Relaxed point defects in Zr3O3N2 (Cmcm)

Each is one defect in a periodic cell, named by the atoms that it adds and removes. Nearby atoms may have rearranged, and its site needn't be the most stable one. Unless it was free, the lattice is the bulk crystal's, which may come from another functional.

One interstitial Cl atom (ClN20O30Zr30, charge +1), loosely relaxed in r2SCAN:
81
Lattice="0 -10.6429 0 0 0 10.6465 -10.1203 -5.3215 0" pbc="T T T"
Zr -7.946 -12.069 0.618
Zr -4.035 -12.104 0.62
Zr -6.085 -6.784 0.622
Zr -2.17 -6.746 0.619
Zr 0.001 -1.496 0.629
N -4.075 -7.426 0.85
N -6.043 -12.747 0.851
N -10.118 -12.56 0.878
N -8.096 -7.395 0.85
N -2.024 -2.074 0.853
O -10.118 -15.401 1.196
O -7.715 -10.069 1.185
O -4.048 -10.127 1.231
O -6.074 -4.805 1.231
O -2.431 -4.744 1.18
Cl -0.015 -5.898 2.05
O -0.001 -2.641 2.646
O -8.105 -13.268 2.659
Zr -8.057 -8.571 2.656
Zr -4.049 -8.592 2.684
O -2.015 -7.961 2.66
O -6.056 -7.873 2.675
Zr -6.073 -3.269 2.684
Zr -2.07 -3.252 2.657
O -4.065 -2.551 2.677
Zr -0.002 -8.639 2.761
O -10.115 -15.497 4.091
O -8.118 -10.158 4.088
O -4.052 -10.143 4.1
O -6.059 -4.822 4.1
O -1.987 -4.84 4.085
N -6.087 -12.755 4.498
N -8.088 -7.44 4.482
N -4.034 -7.433 4.498
N -2.034 -2.12 4.481
N -10.119 -12.831 4.57
Zr -8.1 -12.152 4.739
Zr -4.059 -12.133 4.709
Zr -6.063 -6.812 4.71
Zr -2.02 -6.834 4.74
Zr 0 -1.533 4.708
Zr -8.086 -9.09 5.935
Zr -2.033 -3.769 5.933
Zr -4.047 -9.085 5.956
Zr 0.001 -9.108 6.006
Zr -6.073 -3.763 5.957
N -8.094 -13.802 6.204
N -6.067 -8.464 6.171
N -2.027 -8.482 6.205
N 0 -3.169 6.168
N -4.052 -3.142 6.169
O -0.004 -0.472 6.547
O -8.095 -11.078 6.565
O -4.063 -11.07 6.555
O -2.038 -5.758 6.562
O -6.069 -5.748 6.555
O -6.083 -13.294 8.001
Zr -8.095 -12.63 8
Zr -4.053 -12.622 7.975
O -8.091 -7.982 7.985
O -4.038 -7.972 8.002
O 0 -8.006 8.002
Zr -6.064 -7.301 7.977
Zr -2.022 -7.309 8
O -2.03 -2.659 7.985
Zr 0.001 -2.025 7.976
O -8.087 -11.047 9.425
O -4.042 -11.048 9.414
O -6.079 -5.727 9.414
O -2.026 -5.727 9.425
O -0.003 -0.397 9.386
N -6.055 -8.426 9.798
N -4.066 -3.103 9.797
N -0.001 -3.122 9.837
N -8.116 -13.75 9.86
N -2.003 -8.427 9.86
Zr -4.054 -9.075 10.029
Zr 0.001 -9.135 9.991
Zr -8.052 -9.045 10.022
Zr -6.067 -3.755 10.029
Zr -2.072 -3.726 10.023

One interstitial Cl atom (ClN20O30Zr30, atomic moments summing to 0.8 μB), loosely relaxed in r2SCAN:
81
Lattice="0 -10.6429 0 0 0 10.6465 -10.1203 -5.3215 0" pbc="T T T"
Zr -4.048 -12.121 0.625
Zr -6.073 -6.8 0.627
Zr -0.001 -1.511 0.628
Zr -8.05 -12.069 0.657
Zr -2.07 -6.75 0.656
N -0.004 -7.49 0.798
N -8.094 -7.437 0.846
N -2.027 -2.114 0.848
N -6.072 -12.748 0.854
N -4.048 -7.428 0.852
O -10.117 -15.451 1.211
O -7.576 -10.092 1.153
O -4.006 -10.137 1.239
O -6.109 -4.815 1.24
O -2.536 -4.771 1.157
Cl -10.113 -10.753 2.163
Zr -8.081 -8.621 2.647
Zr -2.045 -3.3 2.647
O -8.111 -13.24 2.672
Zr -4.051 -8.583 2.672
Zr -0.003 -8.617 2.727
O -6.062 -7.888 2.668
O -2.011 -7.921 2.674
Zr -6.075 -3.26 2.673
O -4.057 -2.57 2.668
O 0 -2.525 2.665
O -10.118 -15.492 4.095
O -7.961 -10.155 4.126
O -4.035 -10.144 4.097
O -6.078 -4.822 4.098
O -2.15 -4.835 4.124
N -6.081 -12.756 4.493
N -8.087 -7.456 4.471
N -0.001 -7.482 4.539
N -4.041 -7.436 4.494
N -2.034 -2.135 4.473
Zr -8.099 -12.144 4.732
Zr -4.049 -12.136 4.701
Zr -6.071 -6.814 4.701
Zr -2.023 -6.825 4.732
Zr -0.001 -1.529 4.696
Zr -8.072 -9.085 5.944
Zr -4.043 -9.079 5.949
Zr -6.079 -3.756 5.949
Zr -2.049 -3.764 5.943
Zr -0.001 -9.111 5.976
N -8.1 -13.794 6.192
N -6.059 -8.455 6.176
N -2.022 -8.474 6.193
N -0.001 -3.176 6.158
N -4.062 -3.135 6.175
O -8.117 -11.075 6.578
O -4.056 -11.065 6.55
O -2.015 -5.755 6.578
O -6.077 -5.742 6.55
O -0.004 -0.467 6.551
O -6.091 -13.273 7.993
Zr -8.107 -12.63 8.005
Zr -4.064 -12.615 7.982
O -8.082 -7.981 7.985
O -4.03 -7.953 7.994
O 0 -8.027 7.997
Zr -6.055 -7.293 7.982
Zr -2.01 -7.309 8.006
O -2.039 -2.658 7.984
Zr 0.001 -2.039 7.982
O -8.205 -11.064 9.445
O -4.061 -11.049 9.422
O -6.066 -5.727 9.423
O -1.924 -5.741 9.444
O -0.002 -0.441 9.388
N -8.109 -13.769 9.84
N -6.044 -8.424 9.789
N -2.011 -8.447 9.841
N -4.078 -3.103 9.789
N -0.001 -3.147 9.826
Zr -10.117 -14.466 9.983
Zr -8.038 -9.063 10.02
Zr -4.034 -9.067 10.043
Zr -6.088 -3.746 10.044
Zr -2.083 -3.74 10.02

One interstitial Cl atom (ClN40O60Zr60, charge -1), relaxed in r2SCAN:
161
Lattice="8.0963 10.6429 0 -8.0963 0 -10.6465 -4.0481 10.6429 10.6465" pbc="T T T"
N -2.019 8.498 -9.808
O 0.011 11.106 -9.41
Zr -8.097 2.03 -7.984
O -6.071 2.693 -7.985
Zr -2 7.346 -7.987
O -4.041 8.005 -7.987
O 0.009 8.032 -7.986
O -6.071 5.783 -6.556
O -2.033 5.783 -6.553
O -4.052 11.096 -6.561
O 0.01 11.103 -6.56
N -8.098 3.178 -6.165
N -4.046 3.187 -6.162
N -6.071 8.497 -6.165
N -2.018 8.497 -6.166
Zr 0.014 9.105 -5.954
Zr -6.071 3.794 -5.938
Zr -2.02 3.796 -5.938
Zr -4.043 9.108 -5.946
Zr -2.03 14.435 -5.939
Zr -4.048 1.528 -4.704
Zr -6.07 6.846 -4.708
Zr -2.024 6.848 -4.709
Zr -4.051 12.167 -4.712
Zr -0.002 12.162 -4.711
N -2.026 2.142 -4.48
N -8.095 7.45 -4.48
N -4.045 7.46 -4.486
N -0.015 7.478 -4.468
N -2.023 12.778 -4.486
N 2.022 12.783 -4.487
O -6.064 4.855 -4.093
O -2.009 4.857 -4.088
O -4.041 10.178 -4.101
O 0.009 10.18 -4.095
O 4.044 10.185 -4.081
O -2.048 15.496 -4.092
O -4.05 2.634 -2.66
Zr -2.023 3.286 -2.661
O -6.065 7.949 -2.669
O -10.121 7.957 -2.662
O -2.025 7.953 -2.662
O 2.016 7.95 -2.654
Zr -4.044 8.618 -2.665
Zr -0.005 8.618 -2.658
Zr 4.046 8.599 -2.678
O -4.049 13.276 -2.665
O -0.002 13.253 -2.665
Zr -6.077 13.928 -2.666
Zr -2.021 13.925 -2.661
Zr 2.016 13.927 -2.66
Zr -8.094 8.597 -2.647
O -6.151 4.846 -1.245
O -2.037 4.854 -1.233
O 2.011 4.856 -1.231
O -8.095 10.182 -1.242
O -4.062 10.176 -1.229
O -0.009 10.171 -1.222
O 4.048 10.169 -1.231
O -6.049 15.5 -1.234
O -1.95 15.491 -1.246
N -4.033 7.475 -0.857
N -4.061 18.124 -0.855
N -2.024 2.136 -0.843
N -8.094 7.446 -0.832
N -0.003 7.458 -0.838
N 4.047 7.454 -0.844
N -6.073 12.783 -0.842
N -2.034 12.783 -0.843
N 2.03 12.782 -0.843
Zr 0.001 1.526 -0.612
Zr -6.039 6.839 -0.626
Zr -2.024 6.846 -0.614
Zr 2.021 6.847 -0.615
Zr -8.094 12.168 -0.617
Zr -4.049 12.162 -0.615
Zr -0.002 12.168 -0.614
Zr 4.044 12.159 -0.617
Zr -6.07 17.492 -0.619
Zr -2.055 17.485 -0.627
Zr -2.03 3.791 0.615
Zr 2.023 3.795 0.615
Zr -8.095 9.118 0.624
Zr -4.062 9.103 0.631
Zr -0.006 9.11 0.623
Zr 4.052 9.106 0.612
Zr -6.067 14.439 0.613
Zr -2.035 14.452 0.616
Zr 2.033 14.45 0.618
Zr -4.033 19.75 0.631
N -0.002 3.18 0.844
N -6.075 8.466 0.845
N -2.029 8.493 0.842
N 2.023 8.498 0.842
N -8.095 13.83 0.839
N -4.052 13.801 0.837
N -0.002 13.786 0.811
N 4.051 13.799 0.836
N -2.02 19.112 0.844
O -5.704 5.786 1.153
O -2.014 5.779 1.23
O 2.023 5.784 1.232
O -8.093 11.122 1.224
O -4.052 11.096 1.235
O -0.001 11.096 1.24
O 4.044 11.094 1.232
O -6.08 16.427 1.227
O -2.386 16.431 1.154
Zr -6.12 7.299 2.663
Zr -2.046 7.343 2.664
Zr 2.024 7.35 2.662
O -4.055 8.029 2.662
O -0.005 8.004 2.663
Zr -8.092 12.676 2.662
Zr -4.045 12.667 2.661
Zr -0.002 12.67 2.664
Zr 4.042 12.667 2.659
O -6.069 13.336 2.661
O -2.02 13.346 2.661
O 2.019 13.349 2.66
O 6.069 13.328 2.661
Cl 0.003 16.194 2.681
Zr -1.975 17.942 2.662
O 0 18.946 2.661
O -2.011 5.78 4.095
O -8.095 11.123 4.102
O -4.051 11.097 4.085
O 0 11.092 4.085
O -2.4 16.431 4.17
O 2.406 16.432 4.173
N -6.077 8.468 4.479
N -2.029 8.494 4.484
N -4.052 13.803 4.484
N -0.002 13.779 4.514
N 4.05 13.802 4.482
N -2.02 19.111 4.48
Zr -4.061 9.104 4.692
Zr -0.005 9.107 4.71
Zr -2.034 14.451 4.705
Zr 2.031 14.453 4.703
Zr -0.001 19.762 4.699
Zr -2.024 6.846 5.942
Zr -4.047 12.164 5.935
Zr 0 12.161 5.943
Zr -2.058 17.483 5.949
Zr 2.058 17.484 5.95
N -2.033 12.782 6.166
N 2.031 12.783 6.164
N -0.002 18.091 6.156
N 4.063 18.121 6.181
O -4.066 10.184 6.546
O -0.001 10.161 6.552
O -1.946 15.49 6.567
O 1.941 15.491 6.566
O -4.049 13.274 7.987
O -0.002 13.256 7.986
Zr -2.02 13.927 7.982
O 2.025 18.602 7.986
Zr 4.049 19.274 7.985
O -4.033 10.189 9.423
N -2.023 12.784 9.81

One interstitial Na atom (N40NaO60Zr60, charge +1), relaxed in r2SCAN:
161
Lattice="8.0963 10.6429 0 -8.0963 0 -10.6465 -4.0481 10.6429 10.6465" pbc="T T T"
N -2.032 8.504 -9.807
O 0.135 11.102 -9.381
Zr -8.151 2.092 -7.984
O -6.073 2.638 -7.985
Zr -2.03 7.351 -7.983
O -4.051 8.016 -7.985
O -0.003 8.019 -7.984
O -6.073 5.781 -6.557
O -4.051 11.108 -6.556
O 0.133 11.102 -6.589
O -2.02 5.788 -6.55
N -8.107 3.192 -6.168
N -4.038 3.19 -6.167
N -6.075 8.499 -6.163
N -2.032 8.504 -6.161
Zr -6.073 3.797 -5.943
Zr -2.003 3.802 -5.928
Zr -4.058 9.119 -5.939
Zr -0.028 9.1 -5.912
Zr -2.048 14.446 -5.929
Zr -4.055 1.528 -4.711
Zr -6.074 6.845 -4.708
Zr -2.036 6.845 -4.701
Zr -4.052 12.165 -4.705
Zr 0.005 12.173 -4.711
N -2.026 2.137 -4.488
N -8.097 7.464 -4.48
N -4.052 7.461 -4.483
N 0 7.466 -4.486
N -2.023 12.782 -4.488
N 2.024 12.788 -4.491
O -6.074 4.853 -4.099
O -2.016 4.855 -4.086
O -4.055 10.177 -4.093
O -0.046 10.186 -4.099
O 4.091 10.184 -4.098
O -2.036 15.502 -4.089
O -4.051 2.618 -2.67
Zr -2.026 3.281 -2.661
O -6.073 7.945 -2.661
O -2.027 7.947 -2.664
O -10.121 7.958 -2.656
O 2.022 7.957 -2.666
Zr -8.092 8.616 -2.669
Zr -4.05 8.615 -2.662
Zr -0.006 8.616 -2.654
Zr 4.05 8.615 -2.655
O -4.049 13.268 -2.661
O 0.001 13.267 -2.673
Zr -6.073 13.928 -2.661
Zr -2.025 13.933 -2.664
Zr 2.022 13.936 -2.661
O -6.074 4.858 -1.237
O -2.038 4.854 -1.238
O 2.02 4.856 -1.224
O -8.053 10.186 -1.224
O -4.044 10.178 -1.231
O -0.002 10.177 -1.232
O 4.039 10.175 -1.231
O -6.066 15.501 -1.234
O -2.021 15.511 -1.237
N -2.024 2.136 -0.836
N -8.097 7.466 -0.837
N -4.047 7.464 -0.841
N -0.002 7.464 -0.844
N 4.044 7.462 -0.842
N -6.075 12.781 -0.833
N -2.022 12.788 -0.844
N 2.022 12.786 -0.844
N -4.047 18.108 -0.837
Zr 0.005 1.53 -0.612
Zr -6.062 6.844 -0.62
Zr -2.025 6.846 -0.618
Zr 2.019 6.847 -0.615
Zr -8.105 12.173 -0.612
Zr -4.045 12.166 -0.619
Zr 0.001 12.166 -0.619
Zr 4.043 12.165 -0.618
Zr -6.082 17.488 -0.619
Zr -2.023 17.496 -0.616
Zr -2.048 3.802 0.604
Zr 2.023 3.799 0.621
Zr -8.07 9.1 0.589
Zr -4.041 9.121 0.615
Zr -0.002 9.118 0.619
Zr 4.038 9.118 0.619
Zr -6.051 14.445 0.606
Zr -2.018 14.439 0.607
Zr 2.016 14.441 0.613
Zr -4.075 19.742 0.589
N -0.012 3.19 0.844
N -6.066 8.504 0.839
N -2.024 8.5 0.839
N 2.021 8.499 0.84
N -8.087 13.834 0.845
N -4.038 13.823 0.836
N -0.001 13.82 0.836
N 4.036 13.82 0.835
N -2.025 19.18 0.869
O -2.032 5.785 1.228
O 2.022 5.782 1.233
O -4.044 11.11 1.233
O 0 11.108 1.23
O 4.044 11.108 1.232
O -6.068 16.432 1.229
O -2.022 16.434 1.224
O 2.026 16.432 1.229
O -8.232 11.102 1.266
Zr -6.067 7.35 2.662
Zr -2.023 7.35 2.661
Zr 2.02 7.351 2.662
O -4.046 8.018 2.662
O -0.002 8.016 2.662
Zr -8.044 12.734 2.662
Zr -4.025 12.676 2.661
Zr -0.002 12.673 2.662
Zr 4.025 12.674 2.663
O -2.018 13.347 2.662
O 2.016 13.343 2.662
O -6.046 13.351 2.662
O 6.045 13.351 2.661
Zr -2.024 17.967 2.662
O 0.002 18.659 2.662
Na -2.027 21.188 2.66
O -2.031 5.787 4.095
O -8.229 11.101 4.057
O -4.045 11.11 4.092
O -0.002 11.108 4.094
O -2.023 16.434 4.1
O 2.025 16.431 4.095
N -6.066 8.502 4.486
N -2.024 8.501 4.484
N -4.038 13.822 4.489
N -0.003 13.82 4.488
N 4.036 13.821 4.488
N -2.025 19.18 4.455
Zr -4.042 9.12 4.705
Zr -0.002 9.118 4.704
Zr -2.019 14.439 4.715
Zr 2.016 14.44 4.712
Zr 0.026 19.742 4.734
Zr -2.022 6.849 5.94
Zr -4.045 12.166 5.942
Zr -0.002 12.166 5.943
Zr -2.026 17.498 5.939
Zr 2.033 17.484 5.943
N -2.024 12.791 6.169
N 2.02 12.783 6.167
N -0.002 18.108 6.161
N 4.049 18.107 6.166
O -4.043 10.177 6.555
O -0.004 10.177 6.556
O -2.023 15.513 6.561
O 2.019 15.499 6.56
O -4.048 13.265 7.993
O -0.005 13.266 7.997
Zr -2.025 13.941 7.985
O 2.023 18.587 7.986
Zr 4.045 19.259 7.978
O -4.094 10.185 9.422
N -2.026 12.791 9.812

One interstitial Li atom (LiN20O30Zr30, atomic moments summing to 0.7 μB), loosely relaxed in r2SCAN:
81
Lattice="0 -10.6429 0 0 0 10.6465 -10.1203 -5.3215 0" pbc="T T T"
Zr -3.998 -12.216 0.549
Zr -8.143 -12.221 0.554
Zr -2.027 -6.857 0.592
Zr -10.112 -6.85 0.59
Zr -6.07 -6.839 0.587
N -8.095 -7.47 0.828
N -4.052 -7.466 0.831
N -0.02 -7.469 0.831
N -1.998 -2.15 0.83
N -6.068 -12.679 0.878
O -7.85 -10.199 1.233
O -4.302 -10.197 1.234
O -0.014 -10.184 1.207
O -2.014 -4.865 1.206
O -6.079 -4.837 1.209
Li -6.072 -10.7 1.74
O -8.103 -13.291 2.647
Zr 0.001 -8.621 2.641
O -6.075 -7.981 2.645
Zr -6.071 -3.286 2.645
Zr -2.024 -3.303 2.64
O -4.033 -2.65 2.645
Zr -8.118 -8.577 2.656
Zr -4.027 -8.573 2.655
O -2.017 -7.963 2.654
O -0.004 -2.637 2.652
O -8.053 -10.175 4.055
O -4.079 -10.175 4.055
O -0.004 -10.181 4.075
O -2.009 -4.861 4.075
O -6.067 -4.849 4.075
N -6.069 -12.765 4.445
N -8.096 -7.453 4.461
N -4.05 -7.453 4.462
N -0.001 -7.463 4.463
N -2.02 -2.144 4.463
Zr -8.105 -12.174 4.687
Zr -4.035 -12.172 4.684
Zr -6.072 -6.839 4.688
Zr -2.016 -6.847 4.693
Zr -0.008 -1.523 4.694
Zr -8.09 -9.118 5.919
Zr -4.055 -9.117 5.92
Zr -0.006 -9.118 5.922
Zr -6.071 -3.784 5.919
Zr -2.018 -3.8 5.923
N -8.097 -13.818 6.135
N -10.112 -8.504 6.138
N -6.075 -8.487 6.142
N -2.033 -8.505 6.138
N -4.045 -3.175 6.134
O -8.103 -11.106 6.529
O -4.047 -11.106 6.527
O -6.078 -5.774 6.53
O -2.027 -5.79 6.536
O -0.007 -0.467 6.537
O -6.072 -13.313 7.955
Zr -8.104 -12.68 7.959
Zr -4.041 -12.677 7.957
O -8.092 -8.022 7.962
O -4.059 -8.021 7.961
O -0.009 -8.027 7.951
Zr -10.118 -7.36 7.968
Zr -2.028 -7.365 7.968
Zr -6.074 -7.336 7.963
O -2.016 -2.706 7.953
O -8.172 -11.105 9.398
O -3.969 -11.104 9.395
O -10.11 -5.794 9.39
O -6.066 -5.762 9.396
O -2.025 -5.796 9.39
N -8.102 -13.829 9.771
N -10.108 -8.512 9.782
N -6.077 -8.49 9.768
N -2.04 -8.516 9.778
N -4.04 -3.184 9.771
Zr -8.082 -9.111 10.002
Zr -4.065 -9.107 10.005
Zr -0.017 -9.122 9.998
Zr -6.074 -3.77 10.027
Zr -2.01 -3.807 10

One interstitial Li atom (LiN40O60Zr60, charge +1), loosely relaxed in r2SCAN:
161
Lattice="8.0963 10.6429 0 -8.0963 0 -10.6465 -4.0481 10.6429 10.6465" pbc="T T T"
N -2.027 8.5 -9.808
O 0.005 11.106 -9.416
Zr -8.094 2.029 -7.984
O -6.074 2.7 -7.982
Zr -2.039 7.352 -7.984
O -4.054 8.021 -7.986
O -0.016 8.018 -7.983
O -6.074 5.79 -6.553
O -2.029 5.789 -6.554
O -4.042 11.109 -6.553
O -0.005 11.115 -6.549
N -8.094 3.181 -6.16
N -4.052 3.179 -6.161
N -6.074 8.506 -6.163
N -2.03 8.504 -6.162
Zr -6.073 3.802 -5.941
Zr -2.031 3.799 -5.941
Zr -4.052 9.12 -5.935
Zr -0.017 9.128 -5.933
Zr -2.018 14.444 -5.942
Zr -4.046 1.527 -4.706
Zr -2.026 6.849 -4.705
Zr -6.073 6.853 -4.71
Zr -4.047 12.17 -4.706
Zr 0 12.177 -4.703
N -2.024 2.144 -4.483
N -8.095 7.475 -4.48
N -4.051 7.464 -4.48
N -0.001 7.472 -4.483
N -2.025 12.79 -4.478
N 2.025 12.789 -4.477
O -6.081 4.863 -4.088
O -2.028 4.86 -4.093
O -4.052 10.181 -4.088
O -0.01 10.188 -4.091
O 4.049 10.178 -4.097
O -2.01 15.506 -4.089
O -4.042 2.624 -2.659
Zr -2.017 3.297 -2.665
O -10.118 7.945 -2.652
O -2.022 7.954 -2.66
O 2.024 7.953 -2.669
Zr -8.095 8.623 -2.666
Zr -4.045 8.61 -2.662
Zr 0.001 8.626 -2.664
Zr 4.049 8.612 -2.665
O -4.053 13.264 -2.661
Zr -6.076 13.938 -2.665
Zr -2.033 13.941 -2.675
Zr 2.036 13.942 -2.674
O -6.073 7.945 -2.65
O 0.001 13.297 -2.648
O -5.971 4.864 -1.222
O -2.001 4.863 -1.232
O 2.021 4.864 -1.235
O -8.101 10.175 -1.224
O -4.048 10.176 -1.234
O 0.004 10.209 -1.236
O 4.053 10.178 -1.238
O -6.093 15.5 -1.235
O -2.124 15.505 -1.223
N -2.015 2.144 -0.843
N -8.097 7.463 -0.845
N -4.047 7.46 -0.834
N 0.003 7.487 -0.84
N 4.045 7.467 -0.843
N -6.081 12.783 -0.847
N -2.028 12.791 -0.833
N 2.029 12.792 -0.832
N -4.048 18.101 -0.837
Zr 0.006 1.523 -0.618
Zr -6.081 6.857 -0.628
Zr -2.017 6.854 -0.617
Zr 2.022 6.855 -0.617
Zr -8.105 12.166 -0.618
Zr -4.073 12.157 -0.626
Zr 0.001 12.188 -0.614
Zr 4.075 12.159 -0.626
Zr -6.077 17.49 -0.618
Zr -2.016 17.498 -0.628
Zr -2.002 3.803 0.614
Zr 2.023 3.804 0.613
Zr -8.098 9.117 0.62
Zr -4.042 9.118 0.613
Zr 0.003 9.137 0.61
Zr 4.048 9.12 0.615
Zr -6.095 14.441 0.614
Zr -2.087 14.408 0.584
Zr 2.085 14.409 0.584
Zr -4.057 19.76 0.612
N 0.008 3.177 0.839
N -6.07 8.491 0.839
N -2.019 8.512 0.84
N 2.022 8.512 0.84
N -8.105 13.817 0.839
N -4.078 13.817 0.836
N 4.077 13.822 0.838
N -2.03 19.133 0.838
N -0.001 13.923 0.873
O -2.015 5.793 1.232
O 2.02 5.793 1.229
O -8.104 11.102 1.233
O -4.067 11.108 1.226
O 0.001 11.142 1.22
O 4.068 11.111 1.225
O -6.076 16.428 1.231
O -1.774 16.41 1.256
O 1.769 16.411 1.256
Li -0.001 15.915 1.764
Zr -6.047 7.39 2.683
Zr -2.01 7.359 2.661
Zr 2.021 7.358 2.661
O -4.034 8.018 2.661
O 0.003 8.035 2.661
Zr -8.103 12.672 2.664
Zr -4.062 12.668 2.667
Zr -0.002 12.685 2.667
Zr 4.06 12.67 2.666
O -6.083 13.338 2.662
O -2.039 13.33 2.652
O 2.036 13.329 2.654
O 6.08 13.342 2.665
Zr -2.053 18.034 2.683
O -0.002 18.625 2.66
O -2.018 5.791 4.093
O -8.099 11.108 4.092
O -4.051 11.11 4.094
O -0.001 11.119 4.088
O -1.998 16.437 4.071
O 1.996 16.435 4.071
N -6.068 8.515 4.481
N -2.019 8.509 4.484
N -4.056 13.825 4.48
N 4.056 13.825 4.482
N -0.001 13.851 4.462
N -2.029 19.16 4.481
Zr -4.034 9.125 4.716
Zr 0.003 9.127 4.709
Zr -2.04 14.441 4.704
Zr 2.038 14.439 4.704
Zr -0.001 19.765 4.709
Zr -2.019 6.853 5.937
Zr -4.05 12.172 5.942
Zr -0.002 12.18 5.932
Zr -2.026 17.495 5.94
Zr 2.024 17.491 5.939
N -2.023 12.797 6.154
N 2.023 12.794 6.154
N 0 18.107 6.156
N 4.05 18.108 6.161
O -2.043 15.509 6.544
O 2.041 15.505 6.545
O -4.037 10.181 6.559
O 0.002 10.194 6.557
O -4.044 13.272 7.98
O -0.002 13.276 7.977
Zr -2.024 13.943 7.983
O 2.025 18.586 7.979
Zr 4.046 19.253 7.987
O -4.053 10.175 9.414
N -2.024 12.79 9.8

One interstitial Zn atom (N20O30ZnZr30), loosely relaxed in r2SCAN:
81
Lattice="0 -10.6429 0 0 0 10.6465 -10.1203 -5.3215 0" pbc="T T T"
Zr -8.204 -12.155 0.569
Zr -3.948 -12.161 0.565
Zr -10.091 -6.853 0.622
Zr -2.063 -6.854 0.622
Zr -6.079 -6.777 0.589
N -8.072 -7.465 0.818
N -4.083 -7.466 0.819
N -0.052 -7.482 0.822
N -1.981 -2.163 0.823
N -6.074 -12.532 0.913
O -10.117 -15.504 1.215
O -8.316 -10.171 1.167
O -3.875 -10.179 1.176
O -2.031 -4.863 1.215
O -6.076 -4.747 1.187
Zn -6.075 -10.658 2.102
O -8.127 -13.256 2.639
O -4.025 -2.617 2.64
Zr -7.971 -8.598 2.662
Zr -4.186 -8.588 2.664
Zr -0.047 -8.619 2.651
O -10.091 -7.933 2.65
O -2.063 -7.945 2.652
O -6.079 -7.552 2.668
Zr -1.988 -3.299 2.652
Zr -6.077 -3.23 2.668
O -10.115 -15.498 4.077
O -3.895 -10.152 4.11
O -8.274 -10.149 4.114
O -2.027 -4.857 4.077
O -6.075 -4.785 4.091
N -6.075 -12.705 4.452
N -8.082 -7.454 4.485
N -4.073 -7.452 4.486
N -0.024 -7.464 4.465
N -2.009 -2.144 4.465
Zr -8.141 -12.137 4.684
Zr -4.011 -12.14 4.687
Zr -10.107 -6.848 4.675
Zr -6.08 -6.778 4.719
Zr -2.047 -6.849 4.677
Zr -8.114 -9.094 5.936
Zr -4.045 -9.097 5.935
Zr -0.01 -9.109 5.921
Zr -2.023 -3.789 5.922
Zr -6.078 -3.744 5.925
N -8.106 -13.792 6.137
N -4.049 -3.152 6.138
N -6.078 -8.469 6.166
N -2.026 -8.486 6.157
N -0.01 -3.163 6.158
O -8.094 -11.09 6.545
O -4.066 -11.092 6.545
O -2.036 -5.774 6.536
O -0.01 -0.45 6.534
O -6.082 -5.72 6.567
O -6.078 -13.304 7.972
Zr -4.044 -12.653 7.957
Zr -8.106 -12.649 7.958
O -8.108 -7.976 7.971
O -4.049 -7.98 7.973
O -0.001 -8.011 7.974
Zr -6.076 -7.321 7.964
Zr -2.022 -7.331 7.966
O -2.034 -2.691 7.972
Zr -0.012 -2.005 7.965
O -8.128 -11.086 9.376
O -4.024 -11.088 9.376
O -10.119 -5.778 9.406
O -2.043 -5.782 9.407
O -6.081 -5.708 9.383
N -8.099 -13.792 9.808
N -6.079 -8.464 9.782
N -2.032 -8.491 9.78
N -4.055 -3.155 9.804
N -0.006 -3.166 9.777
Zr -8.117 -9.092 9.993
Zr -4.045 -9.094 9.995
Zr -0.025 -9.122 10.011
Zr -6.078 -3.755 9.997
Zr -2.008 -3.802 10.011
